Relaxed structures from a DFT study of these cases:
- a single Ru adatom on bare AlN(10-10)
- a 2-atom Ru cluster on bare AlN(10-10)
- a 3-atom Ru cluster on bare AlN(10-10)
- a 4-atom Ru cluster on bare AlN(10-10)
- a 5-atom Ru cluster on bare AlN(10-10)
- a 6-atom Ru cluster on bare AlN(10-10)

They can include metastable forms and reference structures, such as a clean host or a free molecule. Learned potentials proposed many of the starting structures, and made any amorphous part.

A slab (Al48N48Ru5, net moment 2 μB), relaxed in PBEsol with the first 48 atoms held:
101
Lattice="10.556 0 0 -4.6852 8.7729 0 0 0 27.4" pbc="T T F"
N 8.3 0.931 2
N 0.482 2.393 2
N 3.22 3.856 2
N 5.958 5.318 2
N -1.861 6.78 2
N 0.877 8.242 2
Al 1.306 0.851 2.201
Al 4.044 2.313 2.201
Al 6.782 3.775 2.201
Al -1.037 5.237 2.201
Al 1.701 6.699 2.201
Al 4.439 8.161 2.201
Al 6.656 0.716 2.763
N 3.024 0.928 2.84
Al -1.162 2.178 2.763
N 5.762 2.39 2.84
Al 1.576 3.64 2.763
N -2.057 3.853 2.84
Al 4.313 5.102 2.763
N 0.681 5.315 2.84
Al -3.505 6.564 2.763
N 3.419 6.777 2.84
Al -0.767 8.026 2.763
N -4.399 8.239 2.84
N 6.92 0.221 4.64
N -0.898 1.683 4.64
N 1.84 3.146 4.64
N 4.577 4.608 4.64
N -3.241 6.07 4.64
N -0.503 7.532 4.64
Al -0.01 0.019 4.68
Al 2.728 1.482 4.68
Al 5.466 2.944 4.68
Al -2.352 4.406 4.68
Al 0.386 5.868 4.68
Al 3.124 7.33 4.68
Al 5.277 0.003 5.512
N 1.644 0.218 5.535
Al 8.015 1.465 5.512
N 4.381 1.681 5.535
Al 0.197 2.927 5.512
N 7.119 3.143 5.535
Al 2.935 4.389 5.512
N -0.699 4.605 5.535
Al 5.672 5.852 5.512
N 2.039 6.067 5.535
Al -2.146 7.314 5.512
N 4.776 7.529 5.535
N 8.289 0.952 7.334
N 0.47 2.411 7.324
N 3.204 3.869 7.292
N 5.955 5.338 7.291
N -1.869 6.8 7.324
N 0.866 8.262 7.334
Al 1.37 0.732 7.363
Al 4.113 2.199 7.358
Al 6.838 3.654 7.358
Al -0.974 5.118 7.363
Al 1.759 6.589 7.355
Al 4.498 8.052 7.355
Al 4.281 5.162 8.121
Al 6.651 0.726 8.208
Al -1.17 2.197 8.201
Al 1.565 3.681 8.18
Al 7.023 6.596 8.18
Al -0.779 8.044 8.201
N 3.028 0.946 8.255
N 5.762 2.39 8.274
N 8.483 3.859 8.255
N 0.671 5.353 8.257
N 3.389 6.832 8.254
N 6.13 8.269 8.257
N 4.581 4.601 9.823
N 1.842 3.108 9.961
N -3.21 6.047 9.962
N 6.933 0.196 10.081
Al 2.707 1.443 10.106
N 9.663 1.653 10.061
Al 5.45 2.974 10.11
Al -2.309 4.402 10.106
N -0.48 7.51 10.061
Al 0.436 5.82 10.152
Al 3.166 7.25 10.163
Al 5.873 8.724 10.152
Al 5.216 0.11 10.728
Al 7.96 1.575 10.728
Al 0.164 3.042 10.682
Al -2.223 7.405 10.682
Al 2.989 4.37 10.772
Al 5.658 5.795 10.772
N 1.652 0.193 10.917
N -0.683 4.584 10.917
N 4.365 1.679 11.012
N 7.129 3.155 11.012
N 2.067 6.015 11.002
N 4.804 7.476 11.002
Ru 4.089 3.079 12.627
Ru 6.12 4.163 12.627
Ru 2.934 5.219 12.974
Ru 4.984 6.313 12.974
Ru 4.628 4.513 14.566

A slab (Al48N48Ru5, net moment 2 μB), relaxed in rev-vdW-DF2 with the first 48 atoms held:
101
Lattice="10.556 0 0 -4.6852 8.7729 0 0 0 27.4" pbc="T T F"
N 8.3 0.931 2
N 0.482 2.393 2
N 3.22 3.856 2
N 5.958 5.318 2
N -1.861 6.78 2
N 0.877 8.242 2
Al 1.306 0.851 2.201
Al 4.044 2.313 2.201
Al 6.782 3.775 2.201
Al -1.037 5.237 2.201
Al 1.701 6.699 2.201
Al 4.439 8.161 2.201
Al 6.656 0.716 2.763
N 3.024 0.928 2.84
Al -1.162 2.178 2.763
N 5.762 2.39 2.84
Al 1.576 3.64 2.763
N -2.057 3.853 2.84
Al 4.313 5.102 2.763
N 0.681 5.315 2.84
Al -3.505 6.564 2.763
N 3.419 6.777 2.84
Al -0.767 8.026 2.763
N -4.399 8.239 2.84
N 6.92 0.221 4.64
N -0.898 1.683 4.64
N 1.84 3.146 4.64
N 4.577 4.608 4.64
N -3.241 6.07 4.64
N -0.503 7.532 4.64
Al -0.01 0.019 4.68
Al 2.728 1.482 4.68
Al 5.466 2.944 4.68
Al -2.352 4.406 4.68
Al 0.386 5.868 4.68
Al 3.124 7.33 4.68
Al 5.277 0.003 5.512
N 1.644 0.218 5.535
Al 8.015 1.465 5.512
N 4.381 1.681 5.535
Al 0.197 2.927 5.512
N 7.119 3.143 5.535
Al 2.935 4.389 5.512
N -0.699 4.605 5.535
Al 5.672 5.852 5.512
N 2.039 6.067 5.535
Al -2.146 7.314 5.512
N 4.776 7.529 5.535
N 8.29 0.952 7.339
N 0.471 2.411 7.33
N 3.204 3.87 7.3
N 5.954 5.339 7.3
N -1.869 6.799 7.33
N 0.865 8.262 7.339
Al 1.371 0.731 7.369
Al 4.111 2.198 7.361
Al 6.839 3.655 7.361
Al -0.974 5.117 7.369
Al 1.76 6.586 7.362
Al 4.5 8.049 7.362
Al 4.284 5.157 8.145
Al 6.651 0.725 8.217
Al -1.169 2.197 8.214
Al 1.566 3.678 8.197
Al 7.024 6.593 8.197
Al -0.779 8.043 8.214
N 3.028 0.946 8.264
N 5.762 2.39 8.275
N 8.482 3.859 8.264
N 0.67 5.351 8.267
N 3.391 6.828 8.263
N 6.133 8.268 8.267
N 4.583 4.596 9.857
N 1.844 3.11 9.988
N -3.214 6.046 9.988
N 6.932 0.199 10.097
Al 2.71 1.443 10.121
N 9.663 1.655 10.08
Al 5.455 2.964 10.108
Al -2.31 4.399 10.121
N -0.482 7.511 10.081
Al 0.434 5.821 10.167
Al 3.164 7.254 10.172
Al 5.873 8.726 10.167
Al 0.168 3.035 10.721
Al -2.22 7.398 10.721
Al 5.22 0.102 10.767
Al 7.964 1.568 10.766
Al 2.988 4.373 10.812
Al 5.656 5.799 10.812
N 1.655 0.191 10.934
N -0.683 4.58 10.934
N 4.37 1.681 11.015
N 7.124 3.152 11.015
N 2.068 6.017 11.004
N 4.802 7.477 11.004
Ru 4.086 3.069 12.688
Ru 6.13 4.16 12.688
Ru 2.922 5.224 13.036
Ru 4.986 6.326 13.036
Ru 4.626 4.517 14.648

A slab (Al48N48Ru6, net moment 4 μB), relaxed in r2SCAN+rVV10 with the first 48 atoms held:
102
Lattice="10.556 0 0 -4.6852 8.7729 0 0 0 27.4" pbc="T T F"
N 8.3 0.931 2
N 0.482 2.393 2
N 3.22 3.856 2
N 5.958 5.318 2
N -1.861 6.78 2
N 0.877 8.242 2
Al 1.306 0.851 2.201
Al 4.044 2.313 2.201
Al 6.782 3.775 2.201
Al -1.037 5.237 2.201
Al 1.701 6.699 2.201
Al 4.439 8.161 2.201
Al 6.656 0.716 2.763
N 3.024 0.928 2.84
Al -1.162 2.178 2.763
N 5.762 2.39 2.84
Al 1.576 3.64 2.763
N -2.057 3.853 2.84
Al 4.313 5.102 2.763
N 0.681 5.315 2.84
Al -3.505 6.564 2.763
N 3.419 6.777 2.84
Al -0.767 8.026 2.763
N -4.399 8.239 2.84
N 6.92 0.221 4.64
N -0.898 1.683 4.64
N 1.84 3.146 4.64
N 4.577 4.608 4.64
N -3.241 6.07 4.64
N -0.503 7.532 4.64
Al -0.01 0.019 4.68
Al 2.728 1.482 4.68
Al 5.466 2.944 4.68
Al -2.352 4.406 4.68
Al 0.386 5.868 4.68
Al 3.124 7.33 4.68
Al 5.277 0.003 5.512
N 1.644 0.218 5.535
Al 8.015 1.465 5.512
N 4.381 1.681 5.535
Al 0.197 2.927 5.512
N 7.119 3.143 5.535
Al 2.935 4.389 5.512
N -0.699 4.605 5.535
Al 5.672 5.852 5.512
N 2.039 6.067 5.535
Al -2.146 7.314 5.512
N 4.776 7.529 5.535
Al 1.372 0.746 7.325
N 8.284 0.951 7.31
Al 4.108 2.202 7.348
N 0.475 2.417 7.31
Al 6.835 3.665 7.334
N 3.209 3.881 7.337
Al -0.975 5.132 7.334
N 5.946 5.337 7.327
Al 1.758 6.584 7.348
N -1.871 6.8 7.327
Al 4.489 8.048 7.325
N 0.861 8.264 7.337
Al 6.65 0.754 8.207
N 3.009 0.949 8.222
Al -1.183 2.218 8.175
N 5.755 2.426 8.238
Al 1.547 3.667 8.208
N -2.074 3.886 8.199
Al 4.31 5.134 8.217
N 0.655 5.34 8.238
Al -3.517 6.587 8.207
N 3.41 6.8 8.222
Al -0.792 8.047 8.217
N -4.406 8.251 8.165
Al -0.014 0.028 9.928
N -0.889 1.667 9.924
N 6.927 0.199 10.019
N 1.853 3.128 10.02
Al -2.337 4.378 10.005
N -3.227 6.043 10.026
Al 2.78 1.489 10.054
Al 5.467 2.901 10.091
N 4.608 4.596 10.066
Al 0.42 5.844 10.09
Al 3.089 7.291 10.053
N -0.511 7.5 10.066
Al 5.23 0.099 10.707
Al 2.881 4.483 10.708
N 1.638 0.199 10.758
N 7.163 3.098 10.847
N -0.687 4.544 10.848
N 4.796 7.522 10.758
Al 8.076 1.426 10.892
N 4.397 1.653 10.879
Al 0.195 2.856 10.893
Al 5.678 5.898 10.893
N 2.052 6.04 10.877
Al -2.188 7.335 10.893
Ru 1.189 0.145 12.713
Ru 5.091 7.867 12.712
Ru 7.55 3.226 12.814
Ru -1.014 4.293 12.812
Ru 8.673 1.162 13.307
Ru 0.082 2.21 13.306

A slab (Al48N48Ru6, net moment 2 μB), relaxed in r2SCAN+rVV10 with the first 48 atoms held:
102
Lattice="10.556 0 0 -4.6852 8.7729 0 0 0 27.4" pbc="T T F"
N 8.3 0.931 2
N 0.482 2.393 2
N 3.22 3.856 2
N 5.958 5.318 2
N -1.861 6.78 2
N 0.877 8.242 2
Al 1.306 0.851 2.201
Al 4.044 2.313 2.201
Al 6.782 3.775 2.201
Al -1.037 5.237 2.201
Al 1.701 6.699 2.201
Al 4.439 8.161 2.201
Al 6.656 0.716 2.763
N 3.024 0.928 2.84
Al -1.162 2.178 2.763
N 5.762 2.39 2.84
Al 1.576 3.64 2.763
N -2.057 3.853 2.84
Al 4.313 5.102 2.763
N 0.681 5.315 2.84
Al -3.505 6.564 2.763
N 3.419 6.777 2.84
Al -0.767 8.026 2.763
N -4.399 8.239 2.84
N 6.92 0.221 4.64
N -0.898 1.683 4.64
N 1.84 3.146 4.64
N 4.577 4.608 4.64
N -3.241 6.07 4.64
N -0.503 7.532 4.64
Al -0.01 0.019 4.68
Al 2.728 1.482 4.68
Al 5.466 2.944 4.68
Al -2.352 4.406 4.68
Al 0.386 5.868 4.68
Al 3.124 7.33 4.68
Al 5.277 0.003 5.512
N 1.644 0.218 5.535
Al 8.015 1.465 5.512
N 4.381 1.681 5.535
Al 0.197 2.927 5.512
N 7.119 3.143 5.535
Al 2.935 4.389 5.512
N -0.699 4.605 5.535
Al 5.672 5.852 5.512
N 2.039 6.067 5.535
Al -2.146 7.314 5.512
N 4.776 7.529 5.535
N 8.298 0.953 7.29
Al 4.101 2.2 7.348
N 0.472 2.413 7.324
Al 6.843 3.664 7.348
N 3.208 3.873 7.329
N 5.95 5.337 7.328
Al 1.764 6.587 7.344
N -1.871 6.798 7.325
Al 4.498 8.046 7.345
N 0.861 8.257 7.292
Al 1.368 0.733 7.355
Al -0.974 5.12 7.356
Al 6.628 0.774 8.124
N 3.013 0.964 8.241
Al 9.364 2.208 8.183
N 5.733 2.441 8.233
Al 1.562 3.661 8.19
N 8.476 3.881 8.241
Al 4.309 5.112 8.189
N 0.685 5.334 8.239
Al -3.515 6.586 8.193
N 3.42 6.771 8.234
Al -0.777 8.068 8.18
N 6.14 8.246 8.236
N 6.934 0.205 9.821
N -0.872 1.664 9.971
Al 3.116 7.348 10.043
N -0.501 7.5 9.97
Al 0.026 0.019 10.086
Al 2.769 1.439 10.126
Al 5.504 2.877 10.126
N 1.862 3.135 10.054
Al 8.214 4.344 10.129
N 4.587 4.592 10.064
Al 0.364 5.837 10.09
N 7.312 6.043 10.055
Al 0.122 3.022 10.671
Al 2.873 4.51 10.71
Al 5.61 5.968 10.722
Al -2.185 7.427 10.671
Al 7.999 1.405 10.789
Al 0.652 8.766 10.765
N 1.659 0.195 10.88
N 4.41 1.625 10.937
N 7.149 3.078 10.931
N -0.689 4.579 10.881
N 4.769 7.546 10.942
N 2.027 6.083 10.961
Ru 1.774 7.489 12.663
Ru 3.753 8.53 12.678
Ru 5.266 0.942 12.963
Ru 7.218 2.018 12.982
Ru 7.916 0.699 14.811
Ru 1.247 8.4 14.796

A slab (Al48N48Ru6, net moment 2 μB), relaxed in r2SCAN+rVV10 with the first 48 atoms held:
102
Lattice="10.556 0 0 -4.6852 8.7729 0 0 0 27.4" pbc="T T F"
N 8.3 0.931 2
N 0.482 2.393 2
N 3.22 3.856 2
N 5.958 5.318 2
N -1.861 6.78 2
N 0.877 8.242 2
Al 1.306 0.851 2.201
Al 4.044 2.313 2.201
Al 6.782 3.775 2.201
Al -1.037 5.237 2.201
Al 1.701 6.699 2.201
Al 4.439 8.161 2.201
Al 6.656 0.716 2.763
N 3.024 0.928 2.84
Al -1.162 2.178 2.763
N 5.762 2.39 2.84
Al 1.576 3.64 2.763
N -2.057 3.853 2.84
Al 4.313 5.102 2.763
N 0.681 5.315 2.84
Al -3.505 6.564 2.763
N 3.419 6.777 2.84
Al -0.767 8.026 2.763
N -4.399 8.239 2.84
N 6.92 0.221 4.64
N -0.898 1.683 4.64
N 1.84 3.146 4.64
N 4.577 4.608 4.64
N -3.241 6.07 4.64
N -0.503 7.532 4.64
Al -0.01 0.019 4.68
Al 2.728 1.482 4.68
Al 5.466 2.944 4.68
Al -2.352 4.406 4.68
Al 0.386 5.868 4.68
Al 3.124 7.33 4.68
Al 5.277 0.003 5.512
N 1.644 0.218 5.535
Al 8.015 1.465 5.512
N 4.381 1.681 5.535
Al 0.197 2.927 5.512
N 7.119 3.143 5.535
Al 2.935 4.389 5.512
N -0.699 4.605 5.535
Al 5.672 5.852 5.512
N 2.039 6.067 5.535
Al -2.146 7.314 5.512
N 4.776 7.529 5.535
Al 1.363 0.743 7.34
N 8.288 0.956 7.342
Al 4.101 2.206 7.34
N 0.47 2.409 7.31
Al 6.834 3.658 7.349
N 3.213 3.874 7.31
Al -0.991 5.125 7.318
N 5.944 5.341 7.342
Al 1.769 6.599 7.318
N -1.875 6.802 7.318
Al 4.507 8.052 7.35
N 0.866 8.266 7.318
N 0.672 5.332 8.139
Al 6.624 0.742 8.212
N 3.01 0.955 8.222
Al -1.154 2.21 8.215
N 5.733 2.41 8.247
Al 1.563 3.663 8.185
N -2.067 3.875 8.218
Al 4.282 5.113 8.215
Al -3.509 6.605 8.212
N 3.406 6.798 8.218
Al -0.79 8.07 8.191
N -4.4 8.274 8.247
N 1.857 3.113 9.943
Al 0.379 5.88 9.89
N 6.922 0.213 10.04
Al 2.747 1.446 10.038
N -0.853 1.67 10.049
Al 8.177 4.374 10.041
N 4.564 4.563 10.049
N -3.235 6.064 10.04
Al 3.165 7.334 10.041
N -0.507 7.539 9.965
Al 5.499 2.91 10.101
Al 5.871 8.746 10.101
Al 7.983 1.572 10.679
N -0.663 4.601 10.734
Al 5.601 5.938 10.679
N 2.022 6.035 10.733
Al 0.263 2.946 10.936
N 7.143 3.122 10.879
Al 2.883 4.345 10.935
N 4.78 7.498 10.879
N 1.687 0.146 10.962
N 4.417 1.604 10.962
Al -2.072 7.241 10.973
Al 0.612 8.674 10.973
Ru -0.615 5.382 12.566
Ru 1.346 6.429 12.565
Ru 1.595 1.238 12.668
Ru 3.561 2.288 12.668
Ru 0.488 3.324 13.409
Ru 2.444 4.369 13.408

A slab (Al48N48Ru6), relaxed in r2SCAN+rVV10 with the first 48 atoms held:
102
Lattice="10.556 0 0 -4.6852 8.7729 0 0 0 27.4" pbc="T T F"
N 8.3 0.931 2
N 0.482 2.393 2
N 3.22 3.856 2
N 5.958 5.318 2
N -1.861 6.78 2
N 0.877 8.242 2
Al 1.306 0.851 2.201
Al 4.044 2.313 2.201
Al 6.782 3.775 2.201
Al -1.037 5.237 2.201
Al 1.701 6.699 2.201
Al 4.439 8.161 2.201
Al 6.656 0.716 2.763
N 3.024 0.928 2.84
Al -1.162 2.178 2.763
N 5.762 2.39 2.84
Al 1.576 3.64 2.763
N -2.057 3.853 2.84
Al 4.313 5.102 2.763
N 0.681 5.315 2.84
Al -3.505 6.564 2.763
N 3.419 6.777 2.84
Al -0.767 8.026 2.763
N -4.399 8.239 2.84
N 6.92 0.221 4.64
N -0.898 1.683 4.64
N 1.84 3.146 4.64
N 4.577 4.608 4.64
N -3.241 6.07 4.64
N -0.503 7.532 4.64
Al -0.01 0.019 4.68
Al 2.728 1.482 4.68
Al 5.466 2.944 4.68
Al -2.352 4.406 4.68
Al 0.386 5.868 4.68
Al 3.124 7.33 4.68
Al 5.277 0.003 5.512
N 1.644 0.218 5.535
Al 8.015 1.465 5.512
N 4.381 1.681 5.535
Al 0.197 2.927 5.512
N 7.119 3.143 5.535
Al 2.935 4.389 5.512
N -0.699 4.605 5.535
Al 5.672 5.852 5.512
N 2.039 6.067 5.535
Al -2.146 7.314 5.512
N 4.776 7.529 5.535
Al 1.368 0.74 7.346
N 8.288 0.948 7.328
N 0.474 2.413 7.328
Al 6.844 3.663 7.344
N 3.21 3.875 7.325
Al -0.978 5.123 7.344
N 5.942 5.333 7.294
N -1.864 6.801 7.294
Al 4.496 8.048 7.346
N 0.867 8.261 7.326
Al 4.107 2.196 7.355
Al 1.763 6.582 7.355
Al -3.534 6.619 8.132
Al 6.642 0.738 8.191
N 3.001 0.957 8.238
Al -1.169 2.189 8.187
N 5.764 2.409 8.236
Al 1.565 3.664 8.191
N -2.055 3.849 8.23
Al 4.306 5.144 8.185
N 0.664 5.323 8.236
N 3.408 6.811 8.238
Al -0.797 8.055 8.185
N -4.426 8.289 8.227
N -3.231 6.051 9.836
Al -2.36 4.421 10.04
N 4.581 4.575 9.976
N -0.479 7.511 9.976
N 6.943 0.209 10.054
Al 2.744 1.425 10.12
N -0.889 1.666 10.059
Al 5.448 2.912 10.086
N 1.837 3.119 10.053
Al 0.423 5.866 10.086
Al 3.162 7.286 10.12
Al -4.66 8.728 10.108
Al 5.204 0.097 10.673
Al 7.956 1.58 10.719
Al 0.135 3.04 10.717
Al 2.897 4.502 10.672
Al 5.735 5.831 10.795
Al -2.164 7.249 10.797
N 1.673 0.16 10.915
N 4.393 1.654 10.878
N 7.111 3.156 10.942
N -0.705 4.619 10.941
N 2.055 6.043 10.878
N 4.809 7.472 10.914
Ru 6.861 4.547 12.669
Ru -1.717 5.596 12.667
Ru -3.001 7.999 12.948
Ru 5.585 6.938 12.951
Ru 6.273 5.604 14.734
Ru -2.261 6.686 14.727

A slab (Al48N48Ru6, net moment 2 μB), relaxed in PBEsol with the first 48 atoms held:
102
Lattice="10.556 0 0 -4.6852 8.7729 0 0 0 27.4" pbc="T T F"
N 8.3 0.931 2
N 0.482 2.393 2
N 3.22 3.856 2
N 5.958 5.318 2
N -1.861 6.78 2
N 0.877 8.242 2
Al 1.306 0.851 2.201
Al 4.044 2.313 2.201
Al 6.782 3.775 2.201
Al -1.037 5.237 2.201
Al 1.701 6.699 2.201
Al 4.439 8.161 2.201
Al 6.656 0.716 2.763
N 3.024 0.928 2.84
Al -1.162 2.178 2.763
N 5.762 2.39 2.84
Al 1.576 3.64 2.763
N -2.057 3.853 2.84
Al 4.313 5.102 2.763
N 0.681 5.315 2.84
Al -3.505 6.564 2.763
N 3.419 6.777 2.84
Al -0.767 8.026 2.763
N -4.399 8.239 2.84
N 6.92 0.221 4.64
N -0.898 1.683 4.64
N 1.84 3.146 4.64
N 4.577 4.608 4.64
N -3.241 6.07 4.64
N -0.503 7.532 4.64
Al -0.01 0.019 4.68
Al 2.728 1.482 4.68
Al 5.466 2.944 4.68
Al -2.352 4.406 4.68
Al 0.386 5.868 4.68
Al 3.124 7.33 4.68
Al 5.277 0.003 5.512
N 1.644 0.218 5.535
Al 8.015 1.465 5.512
N 4.381 1.681 5.535
Al 0.197 2.927 5.512
N 7.119 3.143 5.535
Al 2.935 4.389 5.512
N -0.699 4.605 5.535
Al 5.672 5.852 5.512
N 2.039 6.067 5.535
Al -2.146 7.314 5.512
N 4.776 7.529 5.535
Al 1.365 0.743 7.347
N 8.286 0.956 7.347
Al 4.101 2.204 7.347
N 0.469 2.41 7.313
N 3.213 3.876 7.313
Al -0.991 5.125 7.324
N 5.944 5.343 7.347
Al 1.769 6.599 7.324
N -1.875 6.804 7.325
N 0.865 8.268 7.325
Al 6.834 3.656 7.356
Al 4.509 8.052 7.356
Al 6.625 0.74 8.227
N 3.009 0.956 8.239
Al -1.154 2.208 8.225
Al 1.564 3.661 8.192
N -2.068 3.877 8.23
Al 4.284 5.112 8.226
N 0.671 5.333 8.15
Al -3.508 6.604 8.227
N 3.405 6.8 8.23
Al -0.79 8.07 8.204
N 5.731 2.411 8.262
N -4.4 8.276 8.262
Al 0.377 5.884 9.904
N 1.86 3.107 9.952
N -0.51 7.544 9.987
N 6.918 0.213 10.061
Al 2.75 1.44 10.065
N -0.85 1.67 10.059
Al 5.501 2.908 10.119
Al 8.173 4.372 10.054
N 4.562 4.56 10.059
N -3.233 6.067 10.061
Al 3.169 7.337 10.054
Al 5.872 8.743 10.119
Al 7.985 1.575 10.697
Al 5.598 5.937 10.697
N 2.024 6.035 10.75
N -0.664 4.6 10.75
Al 0.267 2.943 10.948
N 7.141 3.128 10.911
Al 2.882 4.34 10.948
N 4.777 7.502 10.911
N 1.682 0.14 11.002
N 4.425 1.604 11.002
Al -2.066 7.231 11.011
Al 0.616 8.664 11.011
Ru -0.572 5.3 12.592
Ru 1.391 6.348 12.591
Ru 1.615 1.23 12.69
Ru 3.557 2.267 12.69
Ru 0.518 3.257 13.398
Ru 2.482 4.307 13.399

A slab (Al48N48Ru6, net moment 2 μB), relaxed in rev-vdW-DF2 with the first 48 atoms held:
102
Lattice="10.556 0 0 -4.6852 8.7729 0 0 0 27.4" pbc="T T F"
N 8.3 0.931 2
N 0.482 2.393 2
N 3.22 3.856 2
N 5.958 5.318 2
N -1.861 6.78 2
N 0.877 8.242 2
Al 1.306 0.851 2.201
Al 4.044 2.313 2.201
Al 6.782 3.775 2.201
Al -1.037 5.237 2.201
Al 1.701 6.699 2.201
Al 4.439 8.161 2.201
Al 6.656 0.716 2.763
N 3.024 0.928 2.84
Al -1.162 2.178 2.763
N 5.762 2.39 2.84
Al 1.576 3.64 2.763
N -2.057 3.853 2.84
Al 4.313 5.102 2.763
N 0.681 5.315 2.84
Al -3.505 6.564 2.763
N 3.419 6.777 2.84
Al -0.767 8.026 2.763
N -4.399 8.239 2.84
N 6.92 0.221 4.64
N -0.898 1.683 4.64
N 1.84 3.146 4.64
N 4.577 4.608 4.64
N -3.241 6.07 4.64
N -0.503 7.532 4.64
Al -0.01 0.019 4.68
Al 2.728 1.482 4.68
Al 5.466 2.944 4.68
Al -2.352 4.406 4.68
Al 0.386 5.868 4.68
Al 3.124 7.33 4.68
Al 5.277 0.003 5.512
N 1.644 0.218 5.535
Al 8.015 1.465 5.512
N 4.381 1.681 5.535
Al 0.197 2.927 5.512
N 7.119 3.143 5.535
Al 2.935 4.389 5.512
N -0.699 4.605 5.535
Al 5.672 5.852 5.512
N 2.039 6.067 5.535
Al -2.146 7.314 5.512
N 4.776 7.529 5.535
N 0.469 2.41 7.32
N 3.213 3.876 7.32
Al -0.991 5.123 7.33
Al 1.77 6.598 7.33
N -1.875 6.804 7.33
N 0.865 8.268 7.33
Al 1.365 0.742 7.354
N 8.287 0.957 7.351
Al 4.101 2.203 7.354
Al 6.833 3.656 7.362
N 5.944 5.343 7.351
Al 4.509 8.052 7.362
Al 6.626 0.74 8.238
Al -1.155 2.207 8.237
Al 1.566 3.658 8.209
N -2.069 3.876 8.241
Al 4.285 5.112 8.238
N 0.672 5.332 8.163
Al -3.509 6.603 8.238
N 3.406 6.8 8.242
Al -0.789 8.068 8.217
N 3.009 0.956 8.25
N 5.731 2.412 8.275
N -4.4 8.276 8.275
Al 0.377 5.884 9.921
N 1.86 3.107 9.978
N -0.51 7.544 10.004
N 6.921 0.215 10.075
Al 2.751 1.438 10.08
N -0.851 1.672 10.077
Al 5.498 2.908 10.139
Al 8.174 4.372 10.071
N 4.561 4.562 10.077
N -3.236 6.066 10.075
Al 3.168 7.336 10.071
Al 5.873 8.746 10.139
Al 7.988 1.57 10.735
Al 5.6 5.933 10.735
N -0.665 4.604 10.771
N 2.021 6.038 10.771
N 7.141 3.127 10.931
N 4.777 7.502 10.931
N 1.686 0.145 11.023
N 4.419 1.605 11.023
Al 0.262 2.949 10.973
Al 2.881 4.347 10.973
Al -2.068 7.227 11.036
Al 0.621 8.663 11.036
Ru -0.597 5.326 12.629
Ru 1.383 6.383 12.629
Ru 1.613 1.204 12.75
Ru 3.579 2.253 12.75
Ru 0.508 3.249 13.429
Ru 2.494 4.31 13.429

A slab (Al48N48Ru6), relaxed in PBEsol with the first 48 atoms held:
102
Lattice="10.556 0 0 -4.6852 8.7729 0 0 0 27.4" pbc="T T F"
N 8.3 0.931 2
N 0.482 2.393 2
N 3.22 3.856 2
N 5.958 5.318 2
N -1.861 6.78 2
N 0.877 8.242 2
Al 1.306 0.851 2.201
Al 4.044 2.313 2.201
Al 6.782 3.775 2.201
Al -1.037 5.237 2.201
Al 1.701 6.699 2.201
Al 4.439 8.161 2.201
Al 6.656 0.716 2.763
N 3.024 0.928 2.84
Al -1.162 2.178 2.763
N 5.762 2.39 2.84
Al 1.576 3.64 2.763
N -2.057 3.853 2.84
Al 4.313 5.102 2.763
N 0.681 5.315 2.84
Al -3.505 6.564 2.763
N 3.419 6.777 2.84
Al -0.767 8.026 2.763
N -4.399 8.239 2.84
N 6.92 0.221 4.64
N -0.898 1.683 4.64
N 1.84 3.146 4.64
N 4.577 4.608 4.64
N -3.241 6.07 4.64
N -0.503 7.532 4.64
Al -0.01 0.019 4.68
Al 2.728 1.482 4.68
Al 5.466 2.944 4.68
Al -2.352 4.406 4.68
Al 0.386 5.868 4.68
Al 3.124 7.33 4.68
Al 5.277 0.003 5.512
N 1.644 0.218 5.535
Al 8.015 1.465 5.512
N 4.381 1.681 5.535
Al 0.197 2.927 5.512
N 7.119 3.143 5.535
Al 2.935 4.389 5.512
N -0.699 4.605 5.535
Al 5.672 5.852 5.512
N 2.039 6.067 5.535
Al -2.146 7.314 5.512
N 4.776 7.529 5.535
N 8.288 0.95 7.332
N 0.474 2.413 7.332
N 3.208 3.874 7.33
N 5.94 5.331 7.295
N -1.862 6.802 7.295
N 0.868 8.262 7.33
Al 1.368 0.74 7.352
Al 4.109 2.195 7.363
Al 6.847 3.661 7.352
Al -0.978 5.119 7.352
Al 1.763 6.579 7.363
Al 4.496 8.049 7.353
Al -3.536 6.623 8.127
Al 6.646 0.735 8.206
Al -1.166 2.185 8.204
Al 1.565 3.659 8.206
Al 4.305 5.142 8.192
Al -0.795 8.056 8.192
N -4.428 8.293 8.246
N 2.999 0.958 8.255
N 5.766 2.41 8.252
N -2.054 3.847 8.25
N 0.663 5.322 8.252
N 3.408 6.814 8.255
N -3.231 6.052 9.827
N 4.58 4.573 9.983
N -0.476 7.51 9.983
N 6.948 0.209 10.07
Al 2.743 1.418 10.142
N -0.887 1.663 10.076
Al 5.449 2.909 10.104
N 1.834 3.115 10.07
Al -2.361 4.422 10.063
Al 0.424 5.863 10.104
Al 3.168 7.283 10.142
Al -4.657 8.722 10.138
Al 5.205 0.099 10.685
Al 2.895 4.503 10.685
Al 7.959 1.581 10.751
Al 0.132 3.038 10.751
Al 5.74 5.825 10.797
Al -2.161 7.243 10.797
N 4.39 1.658 10.911
N 2.052 6.047 10.911
N 1.675 0.155 10.964
N 7.106 3.162 10.991
N -0.707 4.626 10.991
N 4.811 7.468 10.964
Ru 6.881 4.553 12.668
Ru -1.738 5.587 12.668
Ru 5.623 6.902 12.977
Ru -2.992 7.939 12.976
Ru 6.305 5.577 14.76
Ru -2.268 6.637 14.759
